Relaxed structures from a DFT study of these cases:
- the reaction Zr(hfac)* + F* + Hhfac(g) → Zr(hfac)2* + HF(g) at a top Zr atom (originally bonded to 6 F) on amorphous ZrF4
- the reaction Zr(hfac)2* + 2 F* → Zr vacancy + ZrF2(hfac)2(g) at a top Zr atom (originally bonded to 6 F) on amorphous ZrF4
- the reaction Zr* + 4 F* → Zr vacancy + ZrF4(g) at a top Zr atom (originally bonded to 6 F) on amorphous ZrF4
- the reaction Zr* + 4 F* + 2 Hhfac(g) → Zr vacancy + ZrF2(hfac)2(g) + 2 HF(g) at a top Zr atom (originally bonded to 6 F) on amorphous ZrF4
- a top Zr atom (originally bonded to 6 F) carrying 1 hfac (the surface has 1 F fewer) on amorphous ZrF4
- a top Zr atom (originally bonded to 6 F) carrying 2 hfac (the surface has 2 F fewer) on amorphous ZrF4

They can include metastable forms and reference structures, such as a clean host or a free molecule. Learned potentials proposed many of the starting structures, and made any amorphous part.

A slab (C10F94H2O4Zr21), relaxed in r2SCAN+rVV10 with the first 29 atoms held:
131
Lattice="11.8 0 0 0 11.8 0 0 0 32.5" pbc="T T F"
F 5.17 3.667 6
F 0.532 4.225 6.299
F 5.885 0.834 6.603
F 3.021 1.759 6.646
F 0.841 9.251 6.901
F 9.832 0.775 7.142
Zr 4.769 2.257 7.186
F 8.232 7.753 7.41
F 10.081 3.403 7.685
F 5.358 6.38 7.696
F 0.776 6.566 7.722
Zr 11.765 4.638 8.037
F 10.121 5.927 7.964
F 6.467 2.883 8.49
F 3.026 7.664 8.563
Zr 1.106 8.451 8.568
F 0.235 2.608 8.72
F 3.941 3.478 8.74
F 10.767 8.273 8.673
F 2.725 10.107 8.707
Zr 10.246 1.605 8.767
F 4.37 0.72 8.857
F 1.751 4.505 8.991
F 11.655 0.06 9.06
Zr 8.93 7.241 9.077
F 4.989 9.115 9.229
Zr 4.928 7.051 9.395
F 8.822 0.213 9.552
F 8.221 5.291 9.582
F 6.945 7.475 9.726
F 8.9 2.817 9.781
F 8.583 9.29 9.786
Zr 4.156 10.895 9.952
F 11.122 4.912 10.098
F 5.818 5.218 10.094
F 3.446 5.851 10.057
F 0.658 9.72 10.09
F 6.34 10.919 10.064
F 0.799 7.138 10.247
Zr 7.016 3.528 10.321
F 2.082 2.284 10.472
F 2.292 11.651 10.604
Zr 3.099 3.881 10.706
F 10.882 1.412 10.855
F 9.965 7.116 10.903
F 7.046 1.669 11.022
F 5.027 3.06 10.952
Zr 8.148 10.822 11.085
Zr 0.323 11.579 11.076
F 10.327 10.616 11.156
F 3.612 9.582 11.43
F 1.425 4.867 11.506
F 4.982 7.512 11.463
F 4.578 0.264 11.598
Zr 11.606 6.124 11.744
F 7.749 4.045 12.131
F 4.138 5.043 12.276
F 2.501 7.331 12.32
F 8.922 0.356 12.414
F 8.4 9.249 12.366
F 10.049 5.05 12.526
F 0.849 10.26 12.525
F 6.647 11.028 12.535
F 0.759 1.055 12.663
F 11.658 7.955 12.712
F 2.855 3.141 12.756
F 8.139 6.677 13.025
Zr 3.993 8.258 13.136
F 6.125 8.362 13.495
F 0.394 5.653 13.592
Zr 5.286 0.395 13.673
F 3.196 0.672 13.679
F 5.2 2.467 13.652
F 4.504 10.219 13.712
F 9.204 2.604 13.887
F 6.259 4.895 13.882
F 10.638 10.868 13.942
Zr 8.395 4.75 14.064
Zr 4.218 4.301 14.232
F 7.196 0.996 14.265
F 4.294 6.67 14.286
F 2.347 8.937 14.277
Zr 8.005 8.338 14.356
Zr 0.259 9.323 14.409
Zr 9.264 0.613 14.528
F 0.679 3.348 14.529
Zr 1.531 1.504 14.574
F 10.053 8.43 14.56
F 8.301 10.478 14.634
F 2.413 5.127 14.843
F 1.254 11.24 14.784
F 11.207 1.264 14.949
F 10.275 4.885 15.055
F 3.122 2.691 15.18
F 0.62 7.385 15.234
F 8.258 6.472 15.322
F 5.04 0.195 15.524
F 7.817 3.832 15.604
Zr 0.446 5.281 15.647
F 7.002 8.639 15.923
F 4.817 4.511 16.005
F 11.675 9.687 16.237
F 9.009 0.727 16.387
O 1.583 1.314 16.627
O 0.108 3.664 17
O 10.964 6.362 17.025
O 1.784 5.851 17.177
F 9.32 8.533 17.44
F 3.959 7.514 17.594
F 2.189 10.737 17.559
C 0.994 0.988 17.693
C 11.386 2.975 17.915
F 9.355 4.178 17.906
C 11.22 7.215 17.913
C 1.778 6.792 18.03
C 11.774 1.696 18.311
C 0.676 7.519 18.438
C 9.975 7.943 18.445
C 1.554 11.539 18.403
C 3.169 7.104 18.592
C 10.27 3.67 18.718
F 9.151 7.065 19.022
F 0.579 10.849 19.01
F 3.706 6.013 19.14
H 11.292 1.258 19.171
H 0.78 8.297 19.174
F 2.425 0.138 19.343
F 10.29 8.88 19.345
F 10.828 4.674 19.427
F 3.128 8.069 19.519
F 9.673 2.845 19.579

A slab (C10F94H2O4Zr21), relaxed in r2SCAN+rVV10 with the first 29 atoms held:
131
Lattice="11.8 0 0 0 11.8 0 0 0 32.5" pbc="T T F"
F 5.17 3.667 6
F 0.532 4.225 6.299
F 5.885 0.834 6.603
F 3.021 1.759 6.646
F 0.841 9.251 6.901
F 9.832 0.775 7.142
Zr 4.769 2.257 7.186
F 8.232 7.753 7.41
F 10.081 3.403 7.685
F 5.358 6.38 7.696
F 0.776 6.566 7.722
Zr 11.765 4.638 8.037
F 10.121 5.927 7.964
F 6.467 2.883 8.49
F 3.026 7.664 8.563
Zr 1.106 8.451 8.568
F 0.235 2.608 8.72
F 3.941 3.478 8.74
F 10.767 8.273 8.673
F 2.725 10.107 8.707
Zr 10.246 1.605 8.767
F 4.37 0.72 8.857
F 1.751 4.505 8.991
F 11.655 0.06 9.06
Zr 8.93 7.241 9.077
F 4.989 9.115 9.229
Zr 4.928 7.051 9.395
F 8.822 0.213 9.552
F 8.221 5.291 9.582
F 6.945 7.475 9.726
F 8.9 2.817 9.781
F 8.583 9.29 9.784
Zr 4.156 10.895 9.952
F 11.123 4.913 10.098
F 5.817 5.218 10.094
F 3.446 5.851 10.058
F 0.658 9.72 10.09
F 6.34 10.92 10.063
F 0.8 7.139 10.248
Zr 7.016 3.529 10.321
F 2.082 2.284 10.472
F 2.292 11.652 10.603
Zr 3.099 3.881 10.706
F 10.882 1.413 10.855
F 9.966 7.117 10.903
F 7.044 1.671 11.024
F 5.025 3.061 10.952
Zr 8.147 10.821 11.084
Zr 0.324 11.58 11.075
F 10.327 10.615 11.156
F 3.612 9.582 11.43
F 1.425 4.867 11.507
F 4.982 7.511 11.463
F 4.577 0.264 11.597
Zr 11.608 6.126 11.745
F 7.749 4.049 12.131
F 4.137 5.04 12.278
F 2.501 7.331 12.321
F 8.922 0.358 12.409
F 8.4 9.248 12.364
F 10.052 5.051 12.527
F 0.851 10.261 12.525
F 6.647 11.028 12.534
F 0.762 1.057 12.661
F 11.658 7.957 12.712
F 2.849 3.14 12.76
F 8.139 6.676 13.026
Zr 3.994 8.259 13.137
F 6.126 8.363 13.494
F 0.397 5.655 13.594
Zr 5.286 0.396 13.672
F 3.197 0.672 13.681
F 5.199 2.468 13.652
F 4.505 10.22 13.711
F 9.2 2.609 13.885
F 6.26 4.893 13.885
F 10.638 10.87 13.938
Zr 8.397 4.751 14.066
Zr 4.218 4.302 14.235
F 7.196 0.999 14.261
F 4.295 6.67 14.285
F 2.348 8.941 14.275
Zr 8.006 8.339 14.356
Zr 0.26 9.327 14.409
Zr 9.263 0.614 14.522
F 0.679 3.352 14.535
Zr 1.531 1.508 14.572
F 10.053 8.434 14.56
F 8.299 10.48 14.63
F 1.253 11.245 14.782
F 11.205 1.267 14.94
F 2.415 5.129 14.851
F 10.277 4.885 15.056
F 3.124 2.692 15.183
F 0.621 7.391 15.233
F 8.261 6.475 15.323
F 5.044 0.194 15.524
F 7.822 3.839 15.611
Zr 0.447 5.287 15.65
F 6.999 8.642 15.921
F 4.819 4.512 16.008
F 11.679 9.694 16.237
F 9.01 0.726 16.382
O 1.579 1.317 16.625
O 0.12 3.676 17.009
O 10.961 6.371 17.021
O 1.783 5.867 17.18
F 9.324 8.557 17.428
F 3.965 7.508 17.62
F 2.211 10.754 17.561
C 1.017 1.004 17.708
C 11.415 2.996 17.94
F 9.376 4.182 17.932
C 11.213 7.227 17.908
C 1.77 6.806 18.034
C 0.02 1.725 18.348
C 0.666 7.532 18.437
C 9.966 7.954 18.434
C 1.574 11.55 18.409
C 3.157 7.114 18.609
C 10.299 3.69 18.744
F 9.132 7.075 18.995
F 0.595 10.856 19.006
H 11.356 1.295 19.222
F 3.678 6.025 19.177
H 0.767 8.311 19.174
F 10.275 8.882 19.346
F 2.441 0.138 19.358
F 10.852 4.705 19.441
F 3.111 8.089 19.526
F 9.714 2.868 19.616

A slab (C10F94H2O4Zr21), relaxed in r2SCAN+rVV10 with the first 29 atoms held:
131
Lattice="11.8 0 0 0 11.8 0 0 0 32.5" pbc="T T F"
F 5.17 3.667 6
F 0.532 4.225 6.299
F 5.885 0.834 6.603
F 3.021 1.759 6.646
F 0.841 9.251 6.901
F 9.832 0.775 7.142
Zr 4.769 2.257 7.186
F 8.232 7.753 7.41
F 10.081 3.403 7.685
F 5.358 6.38 7.696
F 0.776 6.566 7.722
Zr 11.765 4.638 8.037
F 10.121 5.927 7.964
F 6.467 2.883 8.49
F 3.026 7.664 8.563
Zr 1.106 8.451 8.568
F 0.235 2.608 8.72
F 3.941 3.478 8.74
F 10.767 8.273 8.673
F 2.725 10.107 8.707
Zr 10.246 1.605 8.767
F 4.37 0.72 8.857
F 1.751 4.505 8.991
F 11.655 0.06 9.06
Zr 8.93 7.241 9.077
F 4.989 9.115 9.229
Zr 4.928 7.051 9.395
F 8.822 0.213 9.552
F 8.221 5.291 9.582
F 6.944 7.472 9.728
F 8.911 2.828 9.793
F 8.579 9.293 9.763
Zr 4.144 10.894 9.955
F 11.108 4.878 10.1
F 5.813 5.211 10.076
F 3.445 5.858 10.07
F 0.653 9.713 10.086
F 6.325 10.933 10.053
F 0.793 7.115 10.232
Zr 7.029 3.531 10.331
F 2.09 2.285 10.472
F 2.278 11.646 10.603
Zr 3.113 3.877 10.671
F 10.876 1.414 10.858
F 5.034 3.053 10.938
F 9.954 7.093 10.903
F 7.054 1.671 11.014
Zr 8.129 10.812 11.077
Zr 0.312 11.578 11.096
F 10.309 10.613 11.158
F 3.597 9.563 11.423
F 1.443 4.846 11.478
F 4.99 7.513 11.47
F 4.544 0.261 11.608
Zr 11.609 6.098 11.725
F 7.681 4.065 12.178
F 4.24 5.052 12.281
F 2.51 7.264 12.29
F 8.35 9.212 12.324
F 8.884 0.338 12.413
F 10.016 5.067 12.549
F 0.821 10.216 12.514
F 6.598 10.998 12.523
F 0.735 0.993 12.702
F 2.947 3.181 12.717
F 11.657 7.911 12.681
F 7.995 6.611 13.052
Zr 3.958 8.23 13.138
F 0.4 5.568 13.54
F 6.081 8.426 13.52
F 5.205 2.427 13.637
Zr 5.244 0.346 13.682
F 3.164 0.665 13.727
F 4.399 10.2 13.731
F 9.177 2.592 13.879
F 10.595 10.852 13.929
Zr 8.473 4.714 14.118
F 6.243 4.775 14.087
F 7.158 0.974 14.243
Zr 4.22 4.247 14.151
F 4.366 6.665 14.285
Zr 7.963 8.301 14.335
F 2.265 8.793 14.276
Zr 0.194 9.298 14.396
Zr 9.221 0.58 14.532
F 9.988 8.448 14.465
F 0.674 3.296 14.645
F 2.464 5.163 14.593
F 8.235 10.439 14.6
Zr 1.489 1.407 14.73
F 1.238 11.131 14.787
F 11.149 1.219 14.967
F 3.149 2.695 15.133
F 10.376 4.832 15.095
F 0.336 7.325 15.187
F 8.394 6.448 15.318
F 5.04 0.16 15.541
Zr 0.604 5.28 15.604
F 7.945 3.824 15.696
F 7.062 8.535 15.974
O 4.533 4.565 16.216
F 11.617 9.616 16.225
F 8.891 0.648 16.371
F 1.604 1.176 16.597
O 2.067 6.465 16.755
O 1.49 3.961 16.944
F 3.515 8.823 16.928
O 11.277 5.867 17.289
C 4.513 4.345 17.451
F 6.567 5.525 17.533
C 1.911 7.286 17.695
C 2.137 3.677 17.987
C 3.183 8.092 18.002
F 6.569 3.44 18.145
C 5.873 4.584 18.155
C 11.409 6.768 18.172
F 9.192 7.52 18.174
C 3.483 3.866 18.267
F 4.2 7.259 18.266
C 0.747 7.515 18.427
F 0.138 2.608 18.692
C 10.128 7.006 18.98
F 3.032 8.914 19.04
C 1.254 3.161 19.141
H 0.737 8.264 19.201
H 3.776 3.638 19.283
F 5.708 4.954 19.434
F 9.672 5.853 19.475
F 1.893 2.287 19.919
F 0.915 4.226 19.904
F 10.323 7.854 19.994

A slab (C10F94H2O4Zr21), relaxed in r2SCAN+rVV10 with the first 29 atoms held:
131
Lattice="11.8 0 0 0 11.8 0 0 0 32.5" pbc="T T F"
F 5.17 3.667 6
F 0.532 4.225 6.299
F 5.885 0.834 6.603
F 3.021 1.759 6.646
F 0.841 9.251 6.901
F 9.832 0.775 7.142
Zr 4.769 2.257 7.186
F 8.232 7.753 7.41
F 10.081 3.403 7.685
F 5.358 6.38 7.696
F 0.776 6.566 7.722
Zr 11.765 4.638 8.037
F 10.121 5.927 7.964
F 6.467 2.883 8.49
F 3.026 7.664 8.563
Zr 1.106 8.451 8.568
F 0.235 2.608 8.72
F 3.941 3.478 8.74
F 10.767 8.273 8.673
F 2.725 10.107 8.707
Zr 10.246 1.605 8.767
F 4.37 0.72 8.857
F 1.751 4.505 8.991
F 11.655 0.06 9.06
Zr 8.93 7.241 9.077
F 4.989 9.115 9.229
Zr 4.928 7.051 9.395
F 8.822 0.213 9.552
F 8.221 5.291 9.582
F 6.937 7.463 9.731
F 8.896 2.818 9.786
F 8.567 9.286 9.773
Zr 4.147 10.895 9.962
F 11.14 4.904 10.089
F 5.78 5.203 10.092
F 3.427 5.889 10.095
F 0.657 9.711 10.091
F 6.328 10.935 10.056
Zr 7.016 3.53 10.329
F 0.798 7.128 10.255
F 2.114 2.288 10.583
Zr 3.099 3.905 10.63
F 2.278 11.647 10.584
F 10.882 1.409 10.853
F 4.995 3.036 10.926
F 9.969 7.103 10.893
F 7.038 1.689 11.041
Zr 8.14 10.815 11.079
Zr 0.313 11.563 11.092
F 10.312 10.6 11.154
F 3.61 9.553 11.419
F 1.434 4.816 11.496
F 4.978 7.468 11.48
F 4.533 0.255 11.619
Zr 11.607 6.107 11.773
F 7.666 4.136 12.13
F 3.97 4.796 12.347
F 2.489 7.309 12.336
F 8.927 0.387 12.364
F 8.378 9.246 12.36
F 10.036 5.029 12.496
F 0.828 10.24 12.534
F 6.638 11.042 12.513
F 0.808 1.031 12.629
F 11.62 7.919 12.752
F 8.178 6.703 13.067
Zr 3.978 8.247 13.144
F 2.502 3.016 13.216
F 6.109 8.342 13.537
F 0.424 5.577 13.587
Zr 5.282 0.386 13.696
F 5.071 2.459 13.675
F 4.515 10.21 13.693
F 3.225 0.646 13.847
F 9.124 2.734 13.887
F 6.21 4.791 14
F 10.613 10.857 13.968
Zr 8.346 4.804 14.091
F 7.181 1.102 14.154
F 4.305 6.616 14.232
F 2.36 8.971 14.272
Zr 4.128 4.26 14.396
Zr 7.99 8.401 14.392
Zr 9.243 0.667 14.466
Zr 0.261 9.349 14.46
Zr 1.523 1.615 14.57
F 10.028 8.46 14.643
F 8.256 10.558 14.56
F 11.155 1.345 14.723
F 0.547 3.433 14.81
F 1.218 11.331 14.789
F 2.398 5.223 14.938
F 10.199 5.283 14.993
F 0.661 7.377 15.203
F 8.042 6.551 15.366
F 3.175 2.674 15.452
F 5.206 0.116 15.551
Zr 0.364 5.314 15.71
F 7.971 3.979 15.756
F 7.037 8.811 15.966
F 4.753 4.579 16.152
F 8.934 0.751 16.306
F 11.769 9.684 16.282
O 1.29 1.564 16.638
O 11.026 3.867 16.989
O 1.655 4.584 17.205
O 11.306 6.52 17.196
F 2.708 11.216 17.468
F 9.394 8.52 17.62
C 1.861 1.586 17.765
C 10.228 4.029 17.938
C 10.349 6.418 18.032
C 2.235 4.032 18.166
F 10.498 1.701 18.316
C 2.052 0.173 18.354
F 8.482 2.51 18.441
C 9.754 5.249 18.441
C 2.319 2.675 18.493
F 3.227 6.149 18.548
C 9.907 7.768 18.604
F 0.86 11.422 18.585
C 9.771 2.753 18.674
F 10.949 8.415 19.127
C 2.871 5.028 19.16
H 8.996 5.259 19.208
H 2.832 2.447 19.416
F 2.744 0.176 19.498
F 8.974 7.629 19.551
F 3.936 4.516 19.78
F 9.923 2.928 20.002
F 1.949 5.331 20.096
